Relaxed surfaces of YBiS3 (P213)

Miller indices refer to the conventional cell with roughly a = 8.1 Å. A slab's termination, or an adsorbate's site, needn't be the most stable one. Unless it was free, the lattice is the bulk crystal's, which may come from another functional.

A (110) slab (8 Bi, 24 S and 8 Y atoms), relaxed in r2SCAN+rVV10 with the first 14 atoms held:
40
Lattice="8.0818 0 0 0 11.4294 0 0 0 26.5769" pbc="T T F"
S 2.939 4.277 11.354
Y 4.71 8.572 11.692
S 5.953 2.146 11.792
S 2.128 7.725 11.927
Y 3.371 1.91 12.639
Bi 1.117 10.152 12.639
S 3.945 10.704 13.212
S 0.096 5.142 13.365
Bi 2.924 5.715 13.916
S 1.102 1.285 14.076
S 5.143 7.287 14.059
Bi 6.965 2.857 14.219
S 4.137 3.43 14.771
S 7.986 9.298 14.923
S 0.2 10.823 7.637
S 5.049 1.655 8.448
S 1.226 7.23 8.49
Bi 2.956 11.344 8.451
Bi 7.261 8.6 8.629
S 7.972 3.537 9.212
S 4.136 9.301 9.204
Y 7.361 0.898 9.572
Bi 5.479 3.947 9.792
Y 0.683 5.724 10.548
S 6.227 6.577 10.628
S 1.859 0.738 10.687
S 7.033 9.996 11.065
Y 7.332 6.662 15.471
Bi 5.213 9.899 15.593
Y 0.845 11.388 16.336
S 1.79 6.214 16.531
S 6.34 0.748 16.749
S 6.999 4.298 16.819
S 2.919 9.795 17.182
Y 4.729 2.927 17.274
S 6.243 8.048 17.561
S 2.192 1.992 17.697
Y 3.826 7.381 17.831
Bi 1.333 4.321 18.282
S 3.914 4.921 18.947

A (210) slab (12 Bi, 36 S and 12 Y atoms), relaxed in r2SCAN+rVV10 with the first 22 atoms held:
60
Lattice="8.0818 0 0 0 18.0715 0 0 0 25.544" pbc="T T F"
Y 3.371 17.173 10.665
Y 7.412 9.934 11.264
S 7.986 12.616 11.554
S 6.98 7.282 11.735
S 2.128 4.843 11.829
S 1.102 16.125 11.831
Y 4.71 5.721 11.874
S 1.913 9.443 11.993
Bi 5.158 12.958 12.272
S 0.096 1.938 12.376
Bi 6.965 17.572 12.464
Bi 2.924 2.307 13.08
S 4.137 17.941 13.168
Bi 1.117 6.92 13.272
S 5.953 10.436 13.551
S 5.143 3.754 13.713
Y 0.67 14.158 13.67
S 6.169 15.036 13.715
S 2.939 12.596 13.809
S 3.945 7.263 13.99
Y 3.371 9.945 14.28
Y 7.412 2.705 14.879
S 3.381 12.849 7.249
S 7.573 14.628 7.808
S 8.039 1.543 8.033
S 2.529 16.493 8.207
S 1.093 5.439 8.416
Y 5.56 13.087 8.626
Bi 5.517 2.067 8.692
S 0.137 9.228 8.777
Y 0.057 17.012 8.791
Bi 7.218 6.83 8.992
Bi 1.957 14.005 8.976
Bi 2.89 9.313 9.582
S 4.071 7.143 9.656
S 5.838 17.826 9.859
Y 0.754 3.334 9.969
S 6.176 4.001 10.179
S 5.122 10.972 10.164
S 3.015 1.768 10.299
S 4.424 14.663 10.368
S 7.056 0.04 15.245
S 0.384 5.216 15.176
S 1.081 8.907 15.38
S 2.135 15.878 15.365
Y 4.795 16.545 15.575
S 1.797 2.052 15.685
S 0.03 12.736 15.888
Bi 6.931 10.566 15.962
Bi 5.998 5.874 16.568
Bi 3.177 13.049 16.552
Y 4.098 2.866 16.753
S 4.178 10.65 16.767
Y 1.519 6.792 16.919
Bi 1.476 17.812 16.852
S 5.134 14.44 17.128
S 6.57 3.386 17.337
S 3.998 0.264 17.511
S 3.532 5.251 17.736
S 7.422 7.029 18.295

A (100) slab (8 Bi, 24 S and 8 Y atoms), relaxed in r2SCAN+rVV10:
40
Lattice="8.0818 0 0 0 8.0818 0 0 0 31.2479" pbc="T T F"
Bi 2.494 5.01 7.832
S 5.022 4.738 8.205
S 2.606 7.362 8.688
S 6.407 0.852 9.074
S 1.976 3.153 9.592
Y 4.575 2.596 9.863
Bi 5.312 6.757 10.177
Y 0.756 0.486 10.301
S 7.822 6.068 10.505
S 3.234 0.706 11.614
S 4.938 4.267 11.837
S 8.062 2.312 12.406
Bi 2.7 3.18 12.855
Y 7.307 4.998 12.961
S 5.981 7.321 13.387
S 1.765 5.604 13.614
Y 3.419 7.692 14.148
Bi 6.999 1.357 14.681
S 4.069 2.142 14.896
S 6.977 4.238 15.566
S 1.104 0.197 15.681
S 4.013 6.183 16.352
Bi 1.083 5.398 16.567
Y 4.662 3.651 17.1
S 6.317 1.563 17.634
S 2.101 3.28 17.861
Y 0.775 0.957 18.287
Bi 5.382 7.221 18.393
S 0.02 6.353 18.842
S 3.143 0.226 19.411
S 4.848 4.747 19.634
S 0.26 2.027 20.743
Y 7.326 4.527 20.946
Bi 2.77 2.717 21.071
Y 3.507 6.636 21.385
S 6.106 7.194 21.656
S 1.675 4.892 22.174
S 5.476 3.321 22.56
S 3.06 0.697 23.043
Bi 5.588 0.969 23.416

A (100) slab (12 Bi, 36 S and 12 Y atoms), relaxed in r2SCAN+rVV10:
60
Lattice="8.0818 0 0 0 8.0818 0 0 0 39.3297" pbc="T T F"
Bi 2.546 4.874 7.811
S 5.072 4.61 8.207
S 2.632 7.212 8.704
S 6.43 0.716 9.059
S 2.009 3.01 9.553
Y 4.604 2.46 9.865
Bi 5.328 6.624 10.166
Y 0.777 0.364 10.302
S 7.84 5.952 10.535
S 3.254 0.592 11.627
S 4.936 4.155 11.826
S 8.05 2.167 12.392
Bi 2.692 3.066 12.826
Y 7.311 4.842 12.964
S 5.971 7.144 13.455
S 1.762 5.509 13.652
Y 3.431 7.588 14.199
Bi 6.967 1.211 14.689
S 4.058 2.063 14.858
S 7.021 4.08 15.56
S 1.125 0.176 15.716
Bi 1.092 5.434 16.537
S 3.939 6.172 16.497
Y 4.732 3.613 17.022
S 6.157 1.326 17.576
S 2.125 3.241 17.796
Y 0.663 0.956 18.302
S 7.975 6.441 18.734
Bi 5.146 7.214 18.746
S 5.158 4.376 19.588
S 2.924 0.335 19.741
S 0.107 2.4 20.596
Bi 2.935 3.173 20.584
Y 7.419 4.997 21.028
S 5.957 7.281 21.534
S 1.925 5.367 21.754
Y 3.35 7.654 22.308
Bi 6.99 1.393 22.793
S 4.143 2.131 22.833
S 6.957 4.217 23.613
S 1.061 0.039 23.77
S 4.024 6.104 24.472
Bi 1.115 5.252 24.641
Y 4.651 3.547 25.131
S 6.319 1.468 25.678
S 2.111 3.103 25.875
Y 0.771 0.801 26.366
Bi 5.39 7.107 26.504
S 0.032 6.207 26.938
S 3.146 0.114 27.504
S 4.827 4.633 27.702
S 0.242 1.911 28.795
Y 7.305 4.405 29.028
Bi 2.753 2.583 29.163
Y 3.478 6.501 29.465
S 6.073 7.051 29.777
S 1.651 4.757 30.27
S 5.45 3.171 30.626
S 3.01 0.569 31.123
Bi 5.536 0.833 31.518

A (111) slab (24 Bi, 72 S and 24 Y atoms), relaxed in r2SCAN+rVV10 with the first 46 atoms held:
120
Lattice="11.4294 0 0 0 19.7964 0 0 0 29.2981" pbc="T T F"
S 7.287 1.57 12.316
S 3.43 2.802 12.316
S 6.426 5.526 12.316
S 1.573 11.468 12.316
S 9.145 12.7 12.316
S 0.712 15.424 12.316
Bi 2.857 0.175 13.498
Bi 9.849 2.387 13.498
S 9.992 5.107 13.501
S 2.01 6.1 13.501
Bi 4.437 7.336 13.498
S 10.856 8.589 13.501
Bi 8.572 10.073 13.498
Bi 4.135 12.285 13.498
S 4.277 15.005 13.501
S 7.725 15.998 13.501
Bi 10.152 17.234 13.498
S 5.142 18.488 13.501
S 0.847 1.972 14.663
S 6.999 8.178 14.663
S 3.583 9.645 14.663
S 6.562 11.871 14.663
S 1.285 18.077 14.663
S 9.298 19.544 14.663
Y 6.662 0.547 14.8
Y 2.857 3.856 14.8
Y 7.625 5.496 14.8
Y 0.947 10.445 14.8
Y 8.572 13.754 14.8
Y 1.91 15.394 14.8
S 4.295 1.642 15.599
S 7.86 2.898 15.599
S 4.989 5.358 15.599
Bi 0 6.599 15.584
S 10.009 11.54 15.599
S 2.146 12.797 15.599
S 10.704 15.256 15.599
Bi 5.715 16.497 15.584
Y 0 0 16.346
Y 5.715 9.898 16.346
S 1.573 4.869 16.982
S 9.145 6.102 16.982
S 0.712 8.826 16.982
S 7.287 14.767 16.982
S 3.43 16 16.982
S 6.426 18.724 16.982
S 7.382 8.314 7.732
S 5.997 11.96 7.82
S 1.324 18.535 7.858
S 7.659 2.513 8.628
S 3.983 1.937 8.735
S 5.206 5.24 8.707
S 9.821 11.695 8.657
S 2.053 12.24 8.659
Bi 9.852 3.785 8.85
Bi 9.488 9.095 8.819
S 10.843 15.076 8.801
Bi 3.58 18.868 8.894
Bi 2.951 6.659 8.964
Bi 4.359 13.391 8.999
Bi 8.63 16.516 8.996
S 6.585 18.413 9.829
S 0.954 8.417 9.943
S 1.414 4.868 9.978
Y 6.746 7.018 9.996
Y 7.601 12.045 9.99
S 3.554 16.383 9.999
Y 0.937 16.935 10.001
S 9.299 5.92 10.071
S 7.154 14.803 10.135
Y 8.355 0.489 10.274
Y 1.967 2.205 10.286
Y 2.741 10.359 10.311
Bi 5.562 3.288 10.503
S 10.659 2.088 10.671
S 4.295 8.099 10.701
Bi 11.333 13.171 10.698
S 9.922 18.06 10.736
S 7.904 9.385 10.95
S 5.02 11.765 11.048
S 1.983 19.399 11.046
Y 0.037 6.584 11.633
Y 5.699 16.583 11.596
Bi 3.416 13.3 17.801
S 1.933 19.052 18.146
Bi 4.278 0.477 18.189
Bi 8.825 3.52 18.211
S 4.147 8.649 18.208
S 7.725 9.252 18.214
Bi 9.978 10.613 18.195
S 9.823 18.482 18.196
Bi 4.032 6.106 18.264
S 11.065 2.027 18.364
S 5.565 11.76 18.378
Bi 9.789 15.392 18.521
S 1.333 11.859 18.723
S 6.893 1.715 19.101
Y 8.882 7.155 19.414
Y 2.905 16.866 19.427
Y 1.03 4.284 19.472
S 9.341 12.965 19.478
Y 1.766 9.096 19.553
Y 7.426 18.653 19.598
S 6.464 5.659 19.701
S 3.315 2.827 19.83
Y 6.796 13.811 19.777
S 0.681 15.56 20.199
Bi 10.89 19.714 20.156
S 10.006 4.839 20.333
S 2.265 6.497 20.282
S 10.639 8.889 20.342
S 7.98 16.142 20.335
S 4.798 18.544 20.281
S 4.042 14.5 20.355
Y 5.68 3.372 20.544
Bi 5.429 10.448 20.702
Y 1.819 13.191 20.854
S 8.844 0.091 21.51
S 2.948 10.745 21.513
S 6.573 12.261 21.901

A (110) slab (8 Bi, 24 S and 8 Y atoms), relaxed in r2SCAN+rVV10 with the first 16 atoms held:
40
Lattice="8.0818 0 0 0 11.4294 0 0 0 28.1354" pbc="T T F"
S 5.953 2.146 11.792
S 2.128 7.725 11.927
Y 3.371 1.91 12.639
Bi 1.117 10.152 12.639
S 3.945 10.704 13.212
S 0.096 5.142 13.365
Bi 2.924 5.715 13.916
S 1.102 1.285 14.076
S 5.143 7.287 14.059
Bi 6.965 2.857 14.219
S 4.137 3.43 14.771
S 7.986 9.298 14.923
Y 7.412 6.662 15.496
Bi 5.158 9.849 15.496
S 6.169 0.847 16.208
S 1.913 6.426 16.343
S 7.728 11.166 7.609
Bi 7.12 8.92 8.532
S 1.084 7.545 8.64
S 7.892 3.599 9.225
Y 7.824 0.968 9.867
Bi 5.389 4.052 9.968
Y 0.641 5.762 10.596
S 6.05 6.432 10.589
S 2.134 0.491 10.665
S 6.862 10.01 11.028
S 2.923 4.317 11.437
Y 4.683 8.505 11.818
Y 0.642 0.067 16.317
S 6.964 4.255 16.698
S 2.821 9.991 17.108
S 2.009 2.14 17.546
Y 4.682 2.81 17.539
S 6.174 8.081 17.47
Bi 1.348 4.52 18.167
Y 3.783 7.604 18.268
S 3.851 4.973 18.911
S 5.125 1.027 19.495
Bi 3.079 11.081 19.604
S 3.687 8.836 20.526

A (320) slab (20 Bi, 60 S and 20 Y atoms), relaxed in r2SCAN+rVV10 with the first 40 atoms held:
100
Lattice="8.0818 0 0 0 29.1395 0 0 0 27.5073" pbc="T T F"
S 6.169 16.381 11.735
Y 0.67 15.505 11.8
S 0.096 3.218 12.031
S 1.102 28.436 11.973
S 5.953 11.797 12.143
S 2.939 13.973 12.132
S 7.986 24.92 12.133
Y 7.412 22.223 12.178
Bi 1.117 8.274 12.302
Bi 6.965 0.811 12.421
Bi 2.924 3.672 12.685
Bi 5.158 25.349 12.803
Y 3.371 11.4 12.927
S 3.945 8.702 12.972
S 6.98 19.65 12.974
S 1.913 21.826 12.962
S 4.137 1.265 13.074
S 5.143 5.186 13.133
Y 4.71 18.118 13.305
S 2.128 17.241 13.37
Y 0.67 26.712 14.042
S 6.169 27.589 13.977
S 1.102 10.504 14.214
S 0.096 14.426 14.273
Y 7.412 4.291 14.419
S 7.986 6.988 14.374
S 5.953 23.004 14.384
S 2.939 25.18 14.373
Bi 1.117 19.481 14.544
Bi 6.965 12.018 14.662
Bi 2.924 14.88 14.926
Bi 5.158 7.417 15.045
S 6.98 1.718 15.215
S 1.913 3.894 15.204
S 3.945 19.91 15.214
Y 3.371 22.607 15.169
S 4.137 12.472 15.316
S 5.143 16.394 15.374
Y 4.71 0.186 15.547
S 2.128 28.449 15.611
S 3.721 24.784 7.727
S 0.063 2.316 7.907
S 7.751 26.431 8.14
Bi 5.608 2.938 8.372
S 2.574 28.451 8.361
Y 0.094 28.849 8.997
Y 5.797 25.055 9.274
Bi 2.222 25.999 9.317
S 6.313 5.165 9.413
Y 0.763 4.191 9.699
S 5.849 0.79 9.808
S 0.147 21.263 9.778
S 3.074 2.799 9.922
S 7.895 13.67 9.882
S 1.109 17.416 9.997
Bi 7.245 18.904 10.293
Y 7.892 11.086 10.446
Bi 2.899 21.403 10.6
S 2.301 6.21 10.738
S 6.983 8.576 10.653
S 2.228 10.411 10.657
S 4.568 26.904 10.683
Y 3.361 0.239 10.767
Bi 5.41 14.141 10.758
S 4.089 19.264 10.926
S 5.116 23.123 10.96
Y 4.89 6.908 11.158
S 6.138 9.687 16.099
Y 0.611 8.764 16.359
S 1.072 21.671 16.372
S 0.003 25.556 16.384
S 5.947 5.073 16.613
Y 7.348 15.45 16.578
S 0.358 17.989 16.617
S 2.992 7.359 16.699
Bi 1.43 1.739 16.816
Bi 6.864 23.443 16.784
Bi 3.171 26.104 17.005
S 5.205 27.429 17.346
S 3.934 2.043 17.394
S 7.035 12.888 17.373
S 1.785 14.953 17.479
S 4.191 23.636 17.511
Y 3.348 4.688 17.594
S 2.104 10.718 17.77
Y 4.766 11.411 17.891
Bi 6.019 18.834 17.952
Y 1.526 19.772 18.148
Y 4.062 15.9 18.542
S 1.064 3.77 18.642
S 0.104 7.63 18.675
Bi 7.081 5.416 18.945
Bi 1.438 12.829 18.976
S 6.557 16.423 18.969
S 3.535 18.378 19.205
Bi 3.26 8.075 19.36
S 7.456 20.143 19.538
S 5.237 9.544 19.648
S 3.96 13.408 19.591
S 4.235 5.761 19.854

A (221) slab (16 Bi, 48 S and 16 Y atoms), relaxed in r2SCAN+rVV10 with the first 30 atoms held:
80
Lattice="11.4294 0 0 5.7147 17.1442 0 0 0 26.2118" pbc="T T F"
S 7.152 7.961 11.087
Y 10.483 12.703 11.095
S 3.704 7.006 11.357
S 4.868 11.294 11.352
S 4.142 1.518 11.678
Bi 12.707 5.816 11.691
S 7.999 0.332 12.013
S 6.288 4.611 12.035
Y 14.287 9.519 11.996
S 12.849 11.867 12.162
Bi 8.572 3.182 12.436
Y 9.519 7.941 12.442
Y 5.715 13.65 12.434
S 9.284 10.658 12.505
S 10.718 14.855 12.755
Bi 1.58 1.053 13.038
S 10.145 5.322 13.041
S 12.155 8.291 13.174
S 2.132 3.911 13.44
Bi 5.715 7.093 13.497
Y 4.768 3.179 13.789
S 7.152 15.581 13.781
S 10.582 1.769 14.046
S 15.134 14.626 14.051
S 4.142 9.138 14.372
Bi 12.707 13.435 14.385
S 7.999 7.952 14.707
S 6.288 12.23 14.729
Y 14.287 17.139 14.69
S 7.135 2.343 14.856
Bi 7.171 2.974 7.794
S 7.808 5.792 7.949
S 7.277 0.321 8.324
Bi 11.481 9.316 8.288
S 3.649 0.053 8.389
S 4.883 3.807 8.573
Y 10.187 5.244 8.917
S 9.862 11.116 8.89
S 12.709 4.504 9.164
S 13.68 9.928 9.272
S 11.927 14.116 9.286
Y 2.861 2.287 9.566
S 9.085 2.966 9.609
Bi 7.342 16.009 9.654
Y 5.87 5.99 9.837
Y 9.445 0.189 9.905
S 10.743 7.517 10.042
Bi 14.128 12.808 10
S 15.863 14.82 10.329
Bi 11.325 16.597 10.315
S 0.508 1.184 10.483
Bi 7.499 10.761 10.511
S 7.858 13.337 10.73
Y 9.631 15.533 15.136
S 3.552 1.124 15.202
Y 11.321 4.096 15.271
Bi 8.359 10.772 15.368
S 5.22 5.286 15.503
S 12.275 15.731 15.875
Bi 13.181 8.366 15.95
S 13.523 11.35 16.026
S 10.047 12.869 16.065
Bi 5.673 14.65 16.315
S 13.018 5.787 16.567
S 9.375 5.111 16.725
Y 4.789 10.801 16.671
S 10.244 0.119 17.046
S 11.52 1.767 17.23
Bi 6.804 4.062 17.33
Y 8.473 7.519 17.27
S 10.738 9.113 17.286
S 8.124 15.625 17.456
Bi 2.616 1.047 17.625
S 7.206 9.998 17.571
Y 11.553 11.496 17.566
Y 3.949 5.987 17.773
S 3.47 8.672 17.949
S 4.641 13.078 17.997
S 4.341 3.459 18.369
S 6.543 6.326 18.641

A (201) slab (12 Bi, 36 S and 12 Y atoms), relaxed in r2SCAN+rVV10 with the first 20 atoms held:
60
Lattice="8.0818 0 0 0 18.0715 0 0 0 25.4927" pbc="T T F"
S 5.953 11.707 11.264
S 6.98 8.095 11.703
S 0.096 15.047 11.809
S 5.143 17.302 11.789
S 7.986 1.411 11.973
Y 3.371 11.752 12.142
Bi 2.924 15.765 12.151
Bi 5.158 2.115 12.342
S 6.169 4.643 12.25
Y 0.67 3.914 12.741
Y 4.71 6.929 12.752
S 2.128 6.2 13.243
Bi 1.117 8.727 13.15
Bi 6.965 13.15 13.342
Y 7.412 17.163 13.35
S 3.945 9.432 13.52
S 1.102 11.613 13.704
S 4.137 13.868 13.684
S 2.939 2.748 13.789
S 1.913 17.207 14.228
S 5.965 4.744 7.86
S 0.225 7.928 8.001
S 6.954 0.826 8.114
S 5.152 10.15 8.102
S 8.007 12.261 8.412
Bi 2.994 8.788 8.601
S 6.294 15.408 8.554
Bi 5.486 12.838 8.85
Y 4.948 17.599 9.198
Y 0.665 14.688 9.251
S 2.231 16.94 9.342
Bi 0.855 1.334 9.489
Bi 7.454 6.024 9.511
Y 4.162 4.529 9.632
Y 7.378 9.849 9.616
S 3.967 1.962 10.012
S 1.402 4.267 10.013
S 4.029 7.086 10.215
S 2.989 13.644 10.286
S 1.912 10.084 10.539
S 5.953 0.759 14.953
S 7.03 15.271 15.207
S 8.07 3.757 15.278
S 5.443 6.576 15.479
S 8.008 8.881 15.481
Y 3.337 0.994 15.876
Y 0.121 6.314 15.86
Bi 3.413 4.819 15.982
Bi 4.896 9.509 16.004
S 6.272 11.974 16.15
Y 4.706 14.227 16.242
Y 0.907 11.315 16.294
Bi 1.445 16.077 16.642
Bi 7.035 2.055 16.891
S 2.253 13.507 16.939
S 3.967 16.653 17.081
S 1.111 0.692 17.39
S 2.913 10.017 17.379
S 4.266 2.915 17.491
S 1.924 6.099 17.633

A (302) slab (20 Bi, 60 S and 20 Y atoms), relaxed in r2SCAN+rVV10 with the first 40 atoms held:
100
Lattice="8.0818 0 0 0 29.1395 0 0 0 27.5085" pbc="T T F"
S 5.143 9.105 11.68
S 2.128 27.049 11.745
Bi 2.924 7.535 11.848
S 1.913 19.917 11.847
S 2.939 23.555 11.859
Bi 1.117 0.429 11.967
S 7.986 11.246 12.133
S 3.945 1.082 12.421
Bi 5.158 11.9 12.587
Bi 6.965 4.793 12.705
S 6.98 17.912 12.694
S 5.953 21.551 12.707
S 6.169 14.419 12.809
S 1.102 3.223 12.874
S 4.137 5.463 13.134
Y 7.412 8.774 13.212
Y 0.67 13.635 13.205
Y 4.71 16.626 13.59
Y 3.371 21.486 13.583
S 0.096 24.797 13.661
S 5.143 27.037 13.921
S 2.128 15.841 13.987
S 1.913 8.709 14.089
S 2.939 12.348 14.101
Bi 2.924 25.467 14.09
Bi 1.117 18.36 14.209
S 7.986 0.039 14.374
S 3.945 19.014 14.662
Bi 5.158 0.692 14.828
S 6.98 6.705 14.936
S 5.953 10.344 14.948
Bi 6.965 22.725 14.947
S 6.169 3.212 15.05
S 1.102 21.155 15.115
Y 0.67 2.427 15.447
S 4.137 23.395 15.376
Y 7.412 26.706 15.453
Y 4.71 5.418 15.831
Y 3.371 10.279 15.825
S 0.096 13.59 15.903
S 7.922 4.48 7.563
Bi 5.323 5.102 8.122
S 6.956 10.832 8.182
S 6.138 7.48 8.252
S 6.059 14.852 8.55
Y 0.622 6.78 8.831
S 0.202 18.216 9.001
S 2.158 9.03 9.084
Y 7.876 2.316 9.156
Y 4.83 9.727 9.173
S 5.101 20.487 9.404
S 2.223 1.791 9.57
S 2.938 5.607 9.618
Bi 0.817 11.436 9.643
Bi 2.985 18.974 9.721
S 7.998 22.49 9.985
S 3.899 12.004 10.212
Y 4.183 14.599 10.242
S 5.868 3.738 10.281
Bi 7.473 16.118 10.289
S 6.938 0.188 10.386
Bi 5.458 23.013 10.489
S 6.252 25.716 10.5
S 1.404 14.3 10.558
Y 7.358 19.922 10.848
S 4.194 17.11 11.006
Y 0.606 24.802 11.096
Y 3.301 3.521 11.349
S 0.111 6.888 11.403
Y 4.871 27.804 11.432
S 2.113 4.679 16.048
S 3.003 1.206 16.364
Bi 1.424 7.249 16.388
S 5.156 15.913 16.351
S 1.918 26.684 16.352
S 7.972 18.183 16.573
Bi 3.042 14.172 16.691
S 3.919 7.815 16.817
Bi 7.036 11.482 17.021
S 7.018 24.603 17.047
S 1.036 9.983 17.202
Bi 4.836 18.804 17.154
S 5.956 28.253 17.175
Y 7.732 15.729 17.317
S 6.247 21.226 17.582
S 4.209 12.069 17.691
Y 0.879 20.565 17.659
S 0.118 2.26 18.037
Y 4.68 23.454 17.968
S 5.258 4.416 18.212
Y 3.377 28.33 18.259
Bi 3.265 3.008 18.488
S 2.231 22.655 18.531
S 2.853 19.097 18.582
Bi 1.445 25.32 18.624
S 1.766 15.203 18.675
S 3.978 25.762 19.114
Bi 7.09 0.371 19.183
S 1.104 27.865 19.59
S 4.281 1.057 19.877

A (310) slab (20 Bi, 60 S and 20 Y atoms), relaxed in r2SCAN+rVV10 with the first 40 atoms held:
100
Lattice="8.0818 0 0 0 25.557 0 0 0 28.2138" pbc="T T F"
S 2.939 18.457 11.676
Y 3.371 15.765 11.767
Y 0.67 20.022 11.759
S 4.137 23.838 11.797
S 6.169 20.885 11.928
S 1.913 7.925 11.988
S 7.986 11.128 12.002
Bi 2.924 0.707 12.055
Bi 5.158 11.365 12.761
S 1.102 14.563 12.772
S 5.143 2.049 12.886
Bi 1.117 5.247 12.897
Bi 6.965 15.905 13.603
S 3.945 5.484 13.656
S 5.953 8.687 13.67
S 2.128 21.284 13.731
Y 7.412 0.847 13.891
S 0.096 18.331 13.861
Y 4.71 22.147 13.899
S 6.98 23.712 13.982
S 2.939 10.79 14.232
Y 3.371 8.098 14.322
Y 0.67 12.355 14.315
S 4.137 16.171 14.353
S 1.913 0.258 14.544
S 6.169 13.218 14.483
S 7.986 3.461 14.558
Bi 2.924 18.596 14.611
Bi 5.158 3.698 15.317
S 1.102 6.896 15.328
S 5.143 19.939 15.441
Bi 1.117 23.137 15.452
S 5.953 1.02 16.226
Bi 6.965 8.238 16.159
S 3.945 23.374 16.212
S 2.128 13.617 16.286
S 0.096 10.664 16.416
Y 7.412 18.737 16.447
Y 4.71 14.48 16.455
S 6.98 16.045 16.538
Bi 4.705 1.127 7.765
S 0.953 4.327 7.843
S 2.884 11.729 7.945
S 5.763 24.538 8.401
S 7.248 13.716 8.542
S 4.53 21.177 8.538
Bi 7.147 5.827 8.554
S 0.177 8.149 8.746
S 2.486 0.452 8.89
Y 5.161 12.122 9.092
S 5.887 2.802 9.339
S 3.996 6.041 9.33
S 2.351 15.382 9.263
Y 0.507 2.314 9.404
Y 3.394 23.31 9.352
S 7.89 18.764 9.454
Bi 2.899 8.271 9.574
Y 7.945 16.131 9.585
Bi 1.512 12.912 9.773
Bi 5.253 19.293 10.083
S 1.053 22.304 10.219
S 5.178 9.738 10.283
Bi 7.035 23.544 11.059
S 4.065 13.161 11.197
S 5.905 16.31 11.166
S 2.108 3.345 11.259
Y 4.651 4.33 11.279
S 7.025 5.733 11.254
Y 7.426 8.625 11.308
S 0.098 0.449 11.357
Y 3.385 0.32 16.905
Y 0.61 4.615 16.934
S 4.139 8.496 16.856
S 2.984 3.212 16.96
S 6.149 5.6 16.955
S 1.864 18.192 17.048
S 0.024 21.341 17.017
Bi 2.995 10.958 17.155
S 1.137 24.764 17.931
S 5.094 12.198 17.995
Bi 1.212 15.209 18.131
Bi 5.553 21.59 18.441
Bi 6.94 0.674 18.64
Y 3.904 18.371 18.628
Y 4.548 6.631 18.81
S 3.849 15.738 18.76
S 8.037 2.904 18.884
S 1.846 6.143 18.874
Y 7.435 11.192 18.861
S 6.392 19.12 18.951
Y 1.12 22.379 19.122
S 6.526 8.492 19.323
S 4.218 0.796 19.467
Bi 3.106 3.118 19.659
S 0.489 13.325 19.676
S 3.207 20.786 19.672
S 1.722 9.964 19.812
S 6.925 22.773 20.269
S 4.993 4.618 20.371
Bi 0.664 7.818 20.449

A (211) slab (16 Bi, 48 S and 16 Y atoms), relaxed in r2SCAN+rVV10 with the first 30 atoms held:
80
Lattice="11.4294 0 0 0 13.9981 0 0 0 28.3314" pbc="T T F"
Bi 7.295 12.31 11.853
Y 0 4.279 12.035
Y 9.519 8.946 12.044
Bi 5.715 7.644 12.416
Bi 2.857 0.398 12.591
Y 2.857 10.492 12.591
S 0.726 8.809 12.844
S 5.003 5.079 12.992
S 0.573 1.796 13.088
S 4.868 12.313 13.09
Bi 6.992 2.978 13.503
S 9.284 11.128 13.664
Y 10.483 13.612 13.694
S 7.846 0.413 13.832
S 9.419 4.143 13.918
S 7.999 7.647 13.9
S 1.42 12.313 14.083
S 1.437 5.079 14.249
S 4.43 1.796 14.321
S 4.142 8.809 14.311
Bi 1.58 7.644 15.153
Y 3.804 4.279 15.344
Y 5.715 13.612 15.334
Bi 0 2.978 15.716
Y 8.572 5.826 15.89
Bi 8.572 9.73 15.89
S 6.44 4.143 16.143
S 10.718 0.413 16.291
S 10.582 7.647 16.389
S 6.288 11.128 16.387
S 2.474 0.283 7.219
S 4.109 3.921 7.647
S 4.929 11.183 7.614
Bi 2.202 2.511 8.426
Y 4.282 13.376 8.826
Y 5.578 9.171 8.935
Bi 0.247 12.137 9.159
Bi 8.632 5.073 9.278
S 6.26 6.59 9.396
S 10.785 9.814 9.62
S 6.838 13.864 9.689
S 10.445 3.058 9.75
Y 4.603 4.542 10.172
S 3.806 1.814 10.413
Bi 1.172 7.711 10.412
S 7.111 3.48 10.545
S 2.422 12.266 10.493
S 2.03 5.224 10.577
S 3.599 8.805 10.601
Y 8.707 1.361 10.705
S 7.24 9.81 10.836
S 9.997 6.444 11.008
S 10.199 13.214 10.988
S 3.468 6.486 16.864
Bi 1.27 12.35 16.953
S 3.606 13.621 17.043
Y 4.772 8.931 17.193
S 2.131 9.7 17.166
S 2.334 3.066 17.287
S 7.321 0.359 17.354
S 9.847 4.066 17.433
S 7.232 7.673 17.439
S 10.148 11.051 17.526
Y 11.394 8.845 18.586
Y 9.519 13.529 18.789
Bi 6.941 2.443 18.953
Y 2.672 1.058 19.146
Bi 5.908 12.12 19.067
Bi 2.584 4.826 19.313
S 0.8 13.17 19.444
S 0.6 6.322 19.607
S 4.985 9.724 19.631
Y 10.357 4.168 19.999
Bi 7.559 7.72 20.11
S 5.027 1.316 20.247
S 9.084 1.753 20.256
S 8.041 11.919 20.253
S 7.955 5.187 20.394
S 1.313 2.962 20.603
S 9.824 8.616 20.616
